Relaxed point defects in OPr2Br2 (P-4m2)

Each is one defect in a periodic cell, named by the atoms that it adds and removes. Nearby atoms may have rearranged, and its site needn't be the most stable one. Unless it was free, the lattice is the bulk crystal's, which may come from another functional.

One Pr vacancy (Br20O10Pr19, charge -1, atomic moments summing to 0.8 μB), loosely relaxed in r2SCAN:
49
Lattice="4.0346 8.0691 -7.6778 4.0346 8.0691 7.6778 8.0691 -4.0346 -7.6778" pbc="T T T"
Br 10.124 4.083 -12.793
Br 8.06 6.071 -10.369
Br 12.101 6.055 -10.283
Pr 10.058 0.025 -8.86
Pr 10.091 4.038 -8.905
Pr 10.089 8.08 -8.908
Pr 14.114 8.063 -8.903
O 8.053 0.281 -7.853
O 8.07 4.023 -7.678
O 8.068 8.077 -7.668
O 12.099 8.085 -7.644
Pr 8.058 1.994 -6.394
Pr 8.046 6.048 -6.407
Pr 4.046 6.073 -6.393
Pr 12.104 6.051 -6.427
Pr 8.042 10.077 -6.38
Pr 12.134 10.093 -6.358
Br 6.038 0.014 -5.059
Br 10.045 -0.047 -5.111
Br 6.06 8.06 -5.058
Br 6.05 4.035 -4.996
Br 10.07 4.06 -5.014
Br 10.069 8.072 -5.013
Br 10.083 12.106 -5.022
Br 12.111 10.144 -2.818
Br 4.033 2.037 -2.674
Br 8.095 2.037 -2.666
Br 4.003 6.04 -2.67
Br 8.062 6.036 -2.672
Br 12.101 6.055 -2.67
Br 8.074 10.074 -2.689
Pr 1.993 -0.037 -1.219
Pr 6.05 4.032 -1.198
Pr 10.114 4.01 -1.175
Pr 6.047 8.059 -1.23
Pr 10.108 8.1 -1.217
Pr 10.086 12.104 -1.231
O 8.085 15.859 -0.17
O 4.031 4.022 0.035
O 8.067 4.048 0.037
O 4.035 8.053 0.033
O 8.066 8.061 0.012
O 8.065 12.114 0.003
Pr 3.999 6.043 1.319
Pr 8.094 6.061 1.301
Pr 8.086 10.088 1.274
Br 6.059 8.067 2.668
Br 6.059 12.082 2.666
Br 4.021 6.005 4.862

One Pr vacancy (Br20O10Pr19, charge -2, atomic moments summing to 0.4 μB), loosely relaxed in r2SCAN:
49
Lattice="4.0346 8.0691 -7.6778 4.0346 8.0691 7.6778 8.0691 -4.0346 -7.6778" pbc="T T T"
Br 10.135 4.084 -12.787
Br 8.077 6.07 -10.378
Br 12.1 6.057 -10.285
Pr 10.092 4.02 -8.911
Pr 10.086 8.08 -8.895
Pr 14.112 8.086 -8.906
Pr 10.058 0.021 -8.842
O 8.056 0.293 -7.849
O 8.068 4.023 -7.691
O 8.077 8.071 -7.661
O 12.102 8.083 -7.639
Pr 8.057 2.001 -6.405
Pr 8.042 6.048 -6.415
Pr 4.045 6.066 -6.405
Pr 12.105 6.052 -6.419
Pr 8.041 10.081 -6.369
Pr 12.137 10.092 -6.349
Br 10.036 -0.052 -5.103
Br 6.048 0.015 -5.062
Br 6.05 8.067 -5.064
Br 6.049 4.036 -4.997
Br 10.057 4.065 -5.011
Br 10.068 8.062 -5.01
Br 10.083 12.105 -5.031
Br 12.112 10.142 -2.846
Br 4.039 2.032 -2.678
Br 8.082 2.036 -2.667
Br 4.013 6.042 -2.672
Br 8.043 6.04 -2.685
Br 12.104 6.054 -2.709
Br 8.057 10.073 -2.695
Pr 10.086 12.097 -1.252
Pr 1.998 -0.027 -1.197
Pr 6.048 4.031 -1.184
Pr 6.047 8.06 -1.219
Pr 10.101 8.061 -1.179
Pr 10.111 4.041 -1.145
O 8.088 15.847 -0.168
O 4.035 4.031 0.045
O 8.054 4.031 0.045
O 4.029 8.056 0.037
O 8.047 8.074 0.018
O 8.068 12.115 -0.011
Pr 3.998 6.044 1.326
Pr 8.122 6.056 1.294
Pr 8.089 10.09 1.266
Br 6.061 8.076 2.666
Br 6.074 12.079 2.673
Br 4.027 6.004 4.834

One O vacancy (Br20O9Pr20, charge +1, atomic moments summing to 0.3 μB), loosely relaxed in r2SCAN:
49
Lattice="4.0346 8.0691 -7.6778 4.0346 8.0691 7.6778 8.0691 -4.0346 -7.6778" pbc="T T T"
Br 10.144 4.032 -12.835
Br 8.095 6.022 -10.399
Br 12.116 6.033 -10.414
Pr 10.078 0.023 -8.922
Pr 10.084 4.032 -8.915
Pr 10.107 8.051 -8.948
O 8.066 4.046 -7.663
O 12.101 4.036 -7.686
O 8.103 8.068 -7.692
O 12.11 8.07 -7.69
O 8.07 0.032 -7.646
Pr 8.08 2.043 -6.396
Pr 12.105 6.049 -6.434
Pr 8.091 6.053 -6.406
Pr 8.094 10.093 -6.423
Pr 12.081 10.083 -6.427
Pr 8.068 -1.907 -6.332
Pr 4.027 5.945 -6.333
Br 5.983 8.079 -5.17
Br 6.04 0.018 -4.991
Br 6.054 4.024 -4.993
Br 10.109 4.051 -4.987
Br 14.082 8.034 -4.979
Br 10.104 8.055 -4.995
Br 10.064 12.127 -4.996
Br 4.029 2.019 -2.688
Br 8.067 2.023 -2.692
Br 4.017 6.08 -2.735
Br 8.032 6.09 -2.726
Br 8.059 10.071 -2.704
Br 12.107 10.112 -2.703
Br 12.104 5.987 -2.553
Pr 2.111 -0.017 -1.278
Pr 6.028 4.051 -1.27
Pr 9.989 4.053 -1.287
Pr 6.05 8.074 -1.236
Pr 10.085 8.082 -1.231
Pr 6.058 12.081 -1.248
Pr 10.085 12.093 -1.229
O 4.025 4.038 -0.011
O 8.033 4.04 -0.018
O 8.068 8.06 0.012
O 8.062 12.075 0.03
Pr 4.03 6.056 1.246
Pr 8.049 6.051 1.269
Pr 8.055 10.062 1.28
Br 2.05 4.073 2.697
Br 6.023 8.058 2.685
Br 4.031 6.126 5.126

One Br vacancy (Br19O10Pr20, charge +1), loosely relaxed in r2SCAN:
49
Lattice="4.0346 8.0691 -7.6778 4.0346 8.0691 7.6778 8.0691 -4.0346 -7.6778" pbc="T T T"
Br 10.147 4.093 -12.625
Br 8.053 6.051 -10.366
Pr 10.067 4.001 -8.908
Pr 10.058 8.1 -8.897
O 8.071 0.023 -7.698
O 8.064 4.03 -7.671
O 8.043 8.073 -7.655
O 12.102 8.073 -7.739
Pr 8.065 -2.021 -6.508
Pr 12.106 6.047 -6.461
Pr 8.053 2.009 -6.411
Pr 4.055 6.053 -6.413
Pr 8.038 6.05 -6.405
Pr 8.032 10.085 -6.397
Pr 12.12 10.086 -6.384
Br 10.088 8.06 -5.051
Br 6.049 4.035 -4.992
Br 10.091 4.04 -5.045
Br 14.115 8.064 -5.044
Br 10.086 12.104 -5.047
Br 6.127 -0.068 -4.922
Br 10.02 -0.063 -4.945
Br 5.975 8.139 -4.925
Br 4.023 2.027 -2.697
Br 8.068 2.016 -2.684
Br 8.081 6.042 -2.698
Br 4.037 6.052 -2.682
Br 12.106 6.051 -2.68
Br 8.093 10.085 -2.687
Br 12.095 10.095 -2.726
Pr 2.021 -0.019 -1.27
Pr 2.021 4.041 -1.265
Pr 10.088 4.021 -1.265
Pr 10.089 8.072 -1.27
Pr 6.054 4.029 -1.214
Pr 6.084 8.029 -1.22
Pr 6.077 12.123 -1.233
Pr 10.089 12.103 -1.244
O 4.04 8.059 -0.059
O 4.02 4.044 0.023
O 8.085 4.02 0.021
O 8.097 8.06 0.021
O 8.077 12.102 0.006
O 8.071 16.111 -0.021
Pr 4.016 6.042 1.298
Pr 8.114 6.046 1.278
Pr 8.101 10.082 1.273
Br 6.05 8.072 2.624
Br 4.044 6.043 4.951

One Br vacancy (Br19O10Pr20, charge -1), relaxed in r2SCAN:
49
Lattice="4.0346 8.0691 -7.6778 4.0346 8.0691 7.6778 8.0691 -4.0346 -7.6778" pbc="T T T"
Br 10.132 4.102 -12.607
Br 8.052 6.058 -10.37
Pr 10.115 4.058 -8.966
Pr 14.095 8.038 -8.967
Pr 10.114 8.052 -8.95
O 8.073 0.014 -7.673
O 8.084 4.044 -7.695
O 8.069 8.054 -7.676
O 12.111 8.169 -7.689
Pr 12.105 6.047 -6.594
Pr 8.072 -2.022 -6.451
Pr 8.091 2.027 -6.431
Pr 4.015 6.034 -6.432
Pr 8.078 6.046 -6.42
Pr 8.083 10.059 -6.416
Pr 12.121 10.098 -6.388
Br 6.05 4.034 -5.034
Br 10.097 4.062 -4.998
Br 10.098 8.042 -5
Br 10.086 12.102 -4.995
Br 10.043 -0.068 -4.926
Br 6.095 -0.042 -4.948
Br 6.004 8.104 -4.948
Br 4.037 2.027 -2.691
Br 8.06 2.044 -2.7
Br 4.041 6.026 -2.697
Br 8.066 6.043 -2.688
Br 8.087 10.076 -2.691
Br 12.107 10.084 -2.708
Br 12.105 6.052 -2.642
Pr 2.024 -0.01 -1.252
Pr 6.029 8.08 -1.271
Pr 10.085 8.07 -1.251
Pr 2.02 4.031 -1.245
Pr 6.053 4.03 -1.194
Pr 10.088 4.028 -1.247
Pr 10.089 12.099 -1.241
O 4.02 4.02 0.027
O 8.085 4.042 0.026
O 4.032 7.964 -0.008
O 8.072 8.076 0.001
O 8.055 12.087 -0.019
O 8.069 16.119 0.004
Pr 4.02 6.033 1.291
Pr 8.059 6.071 1.263
Pr 8.065 10.085 1.258
Br 6.039 8.095 2.676
Br 6.039 12.076 2.678
Br 4.035 6.056 4.965

One interstitial Pr atom (Br20O10Pr21, charge +3), loosely relaxed in r2SCAN:
51
Lattice="4.0346 8.0691 -7.6778 4.0346 8.0691 7.6778 8.0691 -4.0346 -7.6778" pbc="T T T"
O 12.073 4 -15.306
Br 10.071 3.951 -12.702
Br 11.392 6.114 -10.497
Br 7.988 6.145 -10.389
Pr 10.047 3.912 -8.973
Pr 10.008 8.198 -8.924
Pr 14.101 8.491 -8.793
O 8.077 -0.019 -7.651
O 8.08 4.032 -7.719
O 12.057 8.156 -7.723
O 8.067 8.093 -7.643
Pr 12.095 6.041 -6.616
Pr 8.024 -2.026 -6.413
Pr 8.042 2.034 -6.445
Pr 8.109 6.027 -6.441
Pr 8.115 10.097 -6.397
Pr 4.082 6.032 -6.336
Pr 12.058 10.089 -6.287
Br 5.983 0.137 -5.095
Br 6.033 3.998 -5.094
Br 10.104 4.071 -5.076
Br 10.156 7.949 -5.088
Br 6.093 7.992 -5.112
Br 10.044 0.052 -5.047
Br 10.115 12.188 -5.035
Pr 6.041 10.017 -3.023
Br 4.036 5.967 -2.765
Br 8.097 5.986 -2.751
Br 8.768 10.082 -2.806
Br 4 2.068 -2.65
Br 8.03 2.1 -2.74
Br 12.151 6.01 -2.659
Br 12.184 10.007 -2.713
Pr 10.169 7.944 -1.267
Pr 10.144 12.232 -1.281
Pr 2.005 0.026 -1.188
Pr 2.037 4.01 -1.195
Pr 6.064 4.004 -1.173
Pr 10.081 4.078 -1.199
Pr 6.078 7.598 -1.06
O 3.998 7.979 -0.056
O 8.098 12.187 -0.075
O 8.14 7.978 -0.044
O 8.078 4.035 0.07
O 4.057 4.067 0.063
Pr 8.088 10.093 1.053
Pr 8.139 6.041 1.396
Pr 3.981 6.058 1.361
Br 6.067 8.148 2.496
Br 6.051 12.026 2.508
Br 4.048 6.146 4.912

One interstitial Pr atom (Br20O10Pr21, charge +2, atomic moments summing to 0.5 μB), loosely relaxed in r2SCAN:
51
Lattice="4.0346 8.0691 -7.6778 4.0346 8.0691 7.6778 8.0691 -4.0346 -7.6778" pbc="T T T"
Br 10.077 3.965 -12.71
Br 11.399 6.116 -10.487
Br 7.993 6.124 -10.387
Pr 10.055 3.921 -8.96
Pr 10.019 8.186 -8.918
Pr 14.103 8.395 -8.773
O 8.072 -0.01 -7.672
O 8.083 4.029 -7.711
O 12.058 3.968 -7.707
O 8.073 8.087 -7.665
O 12.052 8.136 -7.699
O 16.102 12.068 -7.657
Pr 12.097 6.042 -6.552
Pr 8.12 6.03 -6.451
Pr 8.035 -2.027 -6.446
Pr 8.044 2.029 -6.448
Pr 4.06 6.032 -6.362
Pr 8.102 10.098 -6.425
Pr 12.077 10.091 -6.313
Br 6.09 7.972 -5.191
Br 6.006 0.115 -5.087
Br 10.048 0.053 -5.103
Br 6.052 4.014 -5.076
Br 10.135 7.975 -5.081
Br 10.118 12.183 -5.056
Br 10.087 4.059 -5.05
Pr 6.033 9.985 -3.096
Br 4.055 5.994 -2.75
Br 8.754 10.096 -2.818
Br 4.017 2.068 -2.666
Br 8.04 2.076 -2.714
Br 8.086 6.015 -2.727
Br 12.134 6.018 -2.67
Br 12.178 10.028 -2.718
Pr 10.154 7.966 -1.261
Pr 10.138 12.214 -1.262
Pr 2.005 0.021 -1.205
Pr 2.039 4.018 -1.209
Pr 6.067 4.032 -1.186
Pr 10.076 4.053 -1.219
Pr 6.076 7.695 -1.046
O 4.061 4.068 0.04
O 8.144 8.004 -0.018
O 8.104 12.16 -0.049
O 8.08 4.037 0.056
Pr 8.08 10.092 1.132
Pr 3.994 6.058 1.342
Pr 8.131 6.046 1.373
Br 6.058 8.124 2.576
Br 6.054 12.051 2.574
Br 4.032 6.106 4.925

One interstitial O atom (Br20O11Pr20, charge -2), relaxed in r2SCAN:
51
Lattice="4.0346 8.0691 -7.6778 4.0346 8.0691 7.6778 8.0691 -4.0346 -7.6778" pbc="T T T"
Br 12.149 6.104 -10.357
Br 7.965 6.121 -10.266
Pr 10.069 4.019 -9.048
Pr 10.113 8.076 -9.027
Pr 10.038 -0.034 -8.898
O 12.118 8.077 -7.756
O 8.12 4.015 -7.684
O 8.13 8.102 -7.749
O 8.082 0.064 -7.644
Pr 12.111 6.049 -6.544
Pr 8.153 6.081 -6.514
Pr 8.113 10.08 -6.488
Pr 12.073 10.095 -6.489
Pr 8.097 2.007 -6.408
Pr 4.048 6.262 -6.257
Pr 8.069 -2.238 -6.239
O 4.03 8.057 -5.091
Br 10.22 8.054 -5.098
Br 14.083 8.108 -5.056
Br 9.955 12.124 -5.088
Br 6.01 -0.051 -5.017
Br 10.137 4.049 -5.046
Br 6.093 4.096 -5.026
Br 6.755 8.062 -4.767
Br 13.414 12.112 -4.745
Br 4.017 2.03 -2.786
Br 8.097 2.016 -2.784
Br 3.995 6.001 -2.672
Br 12.09 6.078 -2.709
Br 8.177 5.997 -2.588
Br 11.972 10.016 -2.595
Br 8.208 10.151 -2.601
Pr 6.078 8.089 -1.363
Pr 2.024 0.026 -1.264
Pr 6.037 4.025 -1.343
Pr 10.093 4.009 -1.258
Pr 6.112 12.131 -1.226
Pr 10.114 8.048 -1.124
Pr 10.072 12.118 -1.138
O 4.032 4.029 -0.072
O 8.019 4.008 -0.064
O 4.038 8.07 -0.114
O 8.025 8.087 0.002
O 8.069 12.037 0.025
Pr 4.032 6.056 1.139
Pr 7.997 6.022 1.18
Pr 8.044 10.097 1.267
Br 2.06 4.004 2.63
Br 6 8.062 2.634
Br 4.056 6.033 4.966
O 4.043 8.072 7.549

One interstitial Br atom (Br21O10Pr20, charge +1), loosely relaxed in r2SCAN:
51
Lattice="4.0346 8.0691 -7.6778 4.0346 8.0691 7.6778 8.0691 -4.0346 -7.6778" pbc="T T T"
Br 10.019 3.98 -12.658
Br 8.123 5.979 -10.388
Br 12.072 6.053 -10.416
Pr 10.089 0.326 -9.124
Pr 10.1 4.096 -8.86
Pr 10.091 8.036 -8.918
O 8.023 0.069 -7.678
O 8.129 8.008 -7.67
O 12.116 8.039 -7.678
O 16.074 12.051 -7.691
O 8.072 4.035 -7.638
Pr 12.158 10.081 -6.484
Pr 8.062 2.012 -6.379
Pr 12.128 6.042 -6.377
Pr 4.017 6.053 -6.426
Pr 8.08 6.056 -6.382
Pr 7.754 -2.033 -6.246
Pr 8.387 10.094 -6.24
Br 5.989 0.029 -4.974
Br 10.091 0.017 -4.957
Br 10.092 4.016 -5.011
Br 6.046 4.058 -5.01
Br 10.152 8.039 -4.969
Br 6.05 8.056 -4.956
Br 14.113 8.114 -4.955
Br 10.156 12.163 -4.986
Br 4.065 2.023 -2.766
Br 12.078 6.04 -2.766
Br 8.053 2.011 -2.678
Br 4.075 6.141 -2.725
Br 8.087 6.064 -2.674
Br 8.108 10.096 -2.736
Br 12.051 10.168 -2.71
Pr 2.02 -0.329 -1.447
Pr 6.053 4.048 -1.301
Pr 10.088 4.021 -1.299
Pr 6.066 8.102 -1.274
Pr 6.043 12.071 -1.271
Pr 10.09 8.096 -1.237
Pr 10.079 12.049 -1.18
Br 2.023 2.017 -0.024
O 8.07 4.034 -0.037
O 4.096 4.096 -0.024
O 4.068 8.084 0.014
O 8.061 8.101 -0.002
O 8.04 12.09 0.015
Pr 4.058 6.049 1.25
Pr 8.03 6.056 1.19
Pr 8.055 10.094 1.301
Br 6.062 8.024 2.722
Br 3.994 5.973 4.954

One interstitial Br atom (Br21O10Pr20, charge -1), loosely relaxed in r2SCAN:
51
Lattice="4.0346 8.0691 -7.6778 4.0346 8.0691 7.6778 8.0691 -4.0346 -7.6778" pbc="T T T"
Br 10.052 3.999 -12.617
Br 7.958 6.15 -10.332
Br 11.461 6.204 -10.194
Pr 14.045 8.061 -9.061
Pr 10.033 3.981 -8.992
Pr 9.972 8.204 -8.795
O 8.054 4.028 -7.736
O 12.109 8.142 -7.72
O 8.112 -0.066 -7.578
O 7.995 8.137 -7.582
Pr 3.923 5.951 -6.575
Pr 12.104 6.071 -6.577
Pr 8.01 2.06 -6.453
Pr 8.099 6.002 -6.465
Pr 12.105 10.097 -6.4
Pr 8.071 -2.068 -6.284
Pr 8.031 10.136 -6.286
Br 10.178 0.584 -5.237
Br 5.941 7.488 -5.231
Br 5.983 0.045 -5.097
Br 5.977 3.954 -5.115
Br 10.127 4.119 -5.117
Br 10.119 8.028 -5.102
Br 10.091 12.146 -4.941
Br 6.028 10.096 -3.825
Br 3.978 2.022 -2.674
Br 8.013 2.057 -2.75
Br 4.004 5.974 -2.657
Br 8.099 6.012 -2.746
Br 12.13 6.05 -2.673
Br 12.178 9.987 -2.661
Br 8.661 9.931 -2.511
Pr 6.098 8.08 -1.392
Pr 10.107 12.145 -1.312
Pr 6.058 4.017 -1.247
Pr 10.052 4.04 -1.237
Pr 1.972 0.026 -1.142
Pr 2.033 4.002 -1.138
Pr 10.168 7.932 -1.112
O 4.067 8.116 -0.157
O 8.006 12.054 -0.152
O 4.083 4.007 0.028
O 8.052 4.033 0.019
O 12.03 4.059 0.035
O 8.03 7.995 -0.042
Pr 4.113 6.15 1.098
Pr 8.044 10.062 1.106
Pr 8.054 6.039 1.276
Br 6.02 8.125 2.588
Br 6.052 12.046 2.591
Br 4.032 6.13 5.024

Pr in place of one O atom (Br20O9Pr21, charge +1), loosely relaxed in r2SCAN:
50
Lattice="4.0346 8.0691 -7.6778 4.0346 8.0691 7.6778 8.0691 -4.0346 -7.6778" pbc="T T T"
Br 9.801 4.201 -11.963
Br 12.206 6.099 -10.366
Br 7.908 6.205 -10.18
Pr 10.091 4.042 -8.891
Pr 10.079 8.083 -8.872
O 8.067 0.079 -7.677
O 8.054 4.034 -7.676
O 12.151 8.095 -7.667
O 8.088 8.112 -7.6
Pr 14.708 12.058 -6.949
Pr 8.068 2.058 -6.431
Pr 8.049 6.043 -6.437
Pr 12.131 6.06 -6.412
Pr 12.106 10.048 -6.356
Pr 8.087 10.127 -6.384
Pr 8.103 -1.658 -6.178
Pr 4.114 5.653 -6.226
Br 5.731 8.063 -5.453
Br 10.076 4.058 -5.057
Br 10.083 8.051 -5.018
Br 10.141 12.079 -5.013
Br 5.969 0.067 -4.906
Br 6.119 3.896 -4.916
Br 12.202 6.082 -2.854
Br 7.996 6.128 -2.813
Br 8.034 10.013 -2.77
Br 8.065 1.958 -2.701
Br 4.107 6.039 -2.715
Br 4.023 2.031 -2.587
Br 12.031 9.991 -2.632
Pr 10.176 4.043 -1.936
Pr 10.12 8.015 -1.277
Pr 6.081 12.087 -1.266
Pr 10.09 12.095 -1.296
Pr 2.058 4.049 -1.216
Pr 6.122 4.027 -1.193
Pr 6.065 8.051 -1.2
Pr 1.972 0.063 -1.085
O 8.083 11.965 -0.056
O 8.241 4.022 0.014
O 4.09 4.06 0.029
O 8.123 8.005 -0.016
O 4.045 8.076 0.01
Pr 8.084 10.006 1.245
Pr 4.083 6.064 1.282
Pr 8.063 6.051 1.323
Br 6.083 8.084 2.608
Br 2.087 4.161 2.713
Br 6.044 11.997 2.701
Br 4.147 6.041 4.792

Pr in place of one O atom (Br20O9Pr21, charge -1), loosely relaxed in r2SCAN:
50
Lattice="4.0346 8.0691 -7.6778 4.0346 8.0691 7.6778 8.0691 -4.0346 -7.6778" pbc="T T T"
Br 9.899 4.106 -12.061
Br 12.189 6.137 -10.314
Br 7.949 6.122 -10.193
Pr 10.073 4.042 -8.891
Pr 10.056 8.072 -8.876
O 12.132 8.111 -7.673
O 8.096 -0.016 -7.622
O 8.057 4.024 -7.625
O 8.028 8.097 -7.645
Pr 14.705 12.064 -7.165
Pr 8.074 1.988 -6.407
Pr 8.05 6.075 -6.414
Pr 12.129 6.086 -6.42
Pr 8.084 10.104 -6.429
Pr 12.092 10.098 -6.42
Pr 8.198 -1.856 -6.137
Pr 4.2 5.877 -6.127
Br 10.08 4.033 -5.14
Br 5.951 -0.026 -4.963
Br 10.09 8.107 -5.025
Br 14.093 8.059 -4.985
Br 10.128 12.076 -5.02
Br 6.136 3.927 -4.883
Br 6.101 8.125 -4.944
Br 12.144 6.083 -2.9
Br 8.009 1.853 -2.806
Br 8.021 6.182 -2.81
Br 3.994 2.003 -2.667
Br 4.077 6.045 -2.668
Br 12.01 10.012 -2.557
Br 8.114 10.103 -2.621
Pr 10.013 4.017 -2.069
Pr 6.094 4.008 -1.317
Pr 1.879 0.035 -1.167
Pr 2.021 4 -1.213
Pr 10.126 7.962 -1.198
Pr 6.07 8.101 -1.234
Pr 10.083 12.122 -1.188
Pr 6.113 12.2 -1.185
O 8.077 4.018 -0.086
O 4.072 4.031 -0.025
O 8.091 8.031 -0.003
O 4.047 8.092 -0.009
O 8.107 12.078 0.075
Pr 4.091 6.042 1.207
Pr 8.047 6.016 1.235
Pr 8.084 10.052 1.281
Br 6.07 8.063 2.599
Br 2.135 4.112 2.705
Br 4.133 6.028 4.801

Pr in place of one O atom (Br20O9Pr21, charge +2, atomic moments summing to 0.4 μB), loosely relaxed in r2SCAN:
50
Lattice="4.0346 8.0691 -7.6778 4.0346 8.0691 7.6778 8.0691 -4.0346 -7.6778" pbc="T T T"
Br 9.804 4.288 -11.943
Br 12.24 6.111 -10.351
Br 7.874 6.187 -10.146
Pr 10.093 4.058 -8.907
Pr 10.089 8.064 -8.885
O 8.069 0.081 -7.686
O 8.03 4.061 -7.668
O 12.149 8.089 -7.657
O 8.077 8.098 -7.611
Pr 14.724 12.024 -6.938
Pr 8.052 2.057 -6.432
Pr 8.087 6.056 -6.425
Pr 12.121 6.055 -6.413
Pr 12.096 10.043 -6.355
Pr 8.081 10.132 -6.404
Pr 8.113 -1.649 -6.177
Pr 4.087 5.614 -6.122
Br 5.72 8.054 -5.483
Br 10.076 4.05 -5.054
Br 10.071 8.051 -5.001
Br 10.134 12.081 -5.024
Br 5.972 0.046 -4.9
Br 6.133 3.881 -4.875
Br 8.007 6.129 -2.815
Br 12.189 6.067 -2.839
Br 8.048 10.045 -2.753
Br 8.07 1.934 -2.707
Br 4.089 6.046 -2.732
Br 4.023 2.011 -2.599
Br 12.035 10.026 -2.643
Pr 10.135 4.038 -1.943
Pr 10.122 8.04 -1.294
Pr 10.083 12.036 -1.312
Pr 6.125 4.037 -1.209
Pr 2.056 4.053 -1.236
Pr 6.067 8.055 -1.206
Pr 6.092 12.106 -1.244
Pr 1.967 0.122 -1.14
O 8.255 4.001 -0.001
O 4.088 4.063 0.003
O 8.134 8.004 -0.022
O 4.038 8.078 -0.003
O 8.116 11.985 -0.015
Pr 8.062 6.034 1.29
Pr 4.104 6.065 1.267
Pr 8.106 9.991 1.255
Br 6.086 8.073 2.61
Br 2.096 4.177 2.683
Br 6.018 11.972 2.737
Br 4.135 6.033 4.802

Pr in place of one Br atom (Br19O10Pr21, charge +2), loosely relaxed in r2SCAN:
50
Lattice="4.0346 8.0691 -7.6778 4.0346 8.0691 7.6778 8.0691 -4.0346 -7.6778" pbc="T T T"
Br 10.22 4.207 -12.628
Pr 12.14 6.22 -11.329
Br 8.127 6.031 -10.304
Pr 10.097 4.077 -8.762
Pr 10.099 8.008 -8.705
O 8.073 0.12 -7.864
O 8.034 4.051 -7.609
O 7.993 8.022 -7.593
O 12.098 8.112 -7.461
Pr 8.058 -2.02 -6.911
Pr 8.046 2.015 -6.463
Pr 8.052 10.093 -6.484
Pr 4.063 6.046 -6.397
Pr 8.04 6.035 -6.313
Pr 12.101 6.037 -6.278
Pr 12.111 10.114 -6.273
Br 10.028 -0.073 -5.091
Br 6.113 -0.106 -5.033
Br 10.086 12.12 -5.045
Br 6.063 4.004 -4.874
Br 10.041 3.963 -4.911
Br 10.006 8.115 -4.912
Br 5.936 8.234 -4.932
Br 12.143 10.215 -2.761
Br 8.048 1.721 -2.68
Br 12.106 6.027 -2.705
Br 4.091 1.954 -2.634
Br 8.009 6.06 -2.646
Br 4.074 6.224 -2.636
Br 7.98 10.147 -2.642
Pr 10.065 3.929 -1.372
Pr 2.054 4.091 -1.396
Pr 10.054 8.15 -1.397
Pr 2.047 -0.103 -1.35
Pr 6.06 4.003 -1.26
Pr 10.082 12.107 -1.221
Pr 6.046 8.114 -1.091
Pr 6.037 12.067 -1.02
O 8.056 15.993 -0.137
O 8.094 3.962 -0.021
O 4.029 4.066 -0.034
O 8.136 8.093 0.027
O 4.041 8.035 0.139
O 8.119 12.086 0.102
Pr 8.103 6.031 1.162
Pr 4.056 6.026 1.333
Pr 8.111 10.075 1.335
Br 6.125 8.012 2.719
Br 6.106 12.125 2.788
Br 3.992 5.923 4.938

Pr in place of one Br atom (Br19O10Pr21, charge +4), relaxed in r2SCAN:
50
Lattice="4.0346 8.0691 -7.6778 4.0346 8.0691 7.6778 8.0691 -4.0346 -7.6778" pbc="T T T"
Br 10.217 4.109 -12.555
Br 8.064 6.079 -10.362
Pr 12.077 6.055 -10.021
Pr 10.034 3.795 -8.927
Pr 9.993 8.299 -8.87
Pr 14.181 8.291 -8.932
O 12.116 4.094 -7.874
O 12.098 8.008 -7.871
O 8.073 0.043 -7.715
O 8.022 4.033 -7.703
O 7.976 8.066 -7.619
Pr 8.072 -2.022 -6.572
Pr 12.109 6.048 -6.479
Pr 8.022 2.01 -6.414
Pr 4.086 6.048 -6.416
Pr 7.975 6.02 -6.446
Pr 7.969 10.073 -6.317
Pr 12.131 10.107 -6.302
Br 10.102 4.055 -5.16
Br 10.092 8.024 -5.158
Br 6.053 4.032 -4.995
Br 10.09 12.101 -5.031
Br 9.963 -0.075 -4.879
Br 6.25 -0.138 -4.797
Br 5.859 8.198 -4.802
Br 12.079 10.035 -2.806
Br 4.004 2.068 -2.73
Br 8.059 2.111 -2.672
Br 4.052 5.955 -2.672
Br 8.1 5.995 -2.725
Br 12.105 6.051 -2.699
Br 8.085 10.058 -2.692
Pr 10.09 12.098 -1.36
Pr 2.012 -0.003 -1.314
Pr 2.022 4.009 -1.261
Pr 10.09 4.046 -1.26
Pr 10.098 8.061 -1.314
Pr 6.15 7.85 -1.203
Pr 6.056 4.026 -1.127
O 8.121 12.094 -0.029
O 8.073 16.087 -0.038
O 3.997 4.047 0.096
O 8.112 4.013 0.096
O 8.165 8.063 0.056
Pr 8.171 10.106 1.232
Pr 4.025 6.022 1.376
Pr 8.178 6.057 1.356
Br 6.052 8.112 2.523
Br 6.044 12.076 2.521
Br 4.062 6.101 4.873

Pr in place of one Br atom (Br19O10Pr21, charge -2), loosely relaxed in r2SCAN:
50
Lattice="4.0346 8.0691 -7.6778 4.0346 8.0691 7.6778 8.0691 -4.0346 -7.6778" pbc="T T T"
Pr 11.648 5.454 -11.191
Br 8.328 5.926 -10.374
Pr 10.108 0.097 -8.994
Pr 14.077 7.996 -8.898
Pr 10.144 8.062 -8.85
Pr 10.098 3.979 -8.544
O 8.09 0.127 -7.761
O 8.019 8.036 -7.701
O 12.12 8.124 -7.586
O 7.939 4.05 -7.51
Pr 8.133 -2.012 -6.753
Pr 4.028 6.075 -6.534
Pr 8.052 10.086 -6.535
Pr 12.057 10.125 -6.49
Pr 12.129 6.093 -6.361
Pr 8.036 2.004 -6.331
Pr 7.98 6.1 -6.347
Br 14.022 12.027 -5.34
Br 10.056 8.149 -4.98
Br 5.958 8.207 -5.041
Br 10.104 12.061 -4.993
Br 6.201 -0.175 -4.943
Br 9.99 -0.165 -4.947
Br 10.022 4.078 -4.86
Br 14.154 8.181 -4.921
Br 5.969 4.145 -4.85
Br 12.108 6.118 -2.75
Br 4.072 2.013 -2.733
Br 8.029 1.978 -2.741
Br 8.008 6.194 -2.709
Br 3.971 6.378 -2.674
Br 8.044 10.082 -2.653
Br 12.156 10.201 -2.689
Pr 2.054 -0.064 -1.382
Pr 10.048 4.016 -1.403
Pr 6.027 4.1 -1.324
Pr 10.081 8.163 -1.269
Pr 10.089 12.087 -1.219
Pr 6.028 8.113 -1.025
O 8.025 4.058 -0.12
O 4.033 4.06 -0.044
O 8.079 12.072 0.022
O 8.147 8.13 0.094
O 4.076 7.994 0.311
Pr 8.068 6.051 1.172
Pr 4.048 5.973 1.403
Pr 8.104 10.12 1.357
Br 6.153 8.009 2.827
Br 4.007 5.958 4.876
O 4.039 8.005 7.474
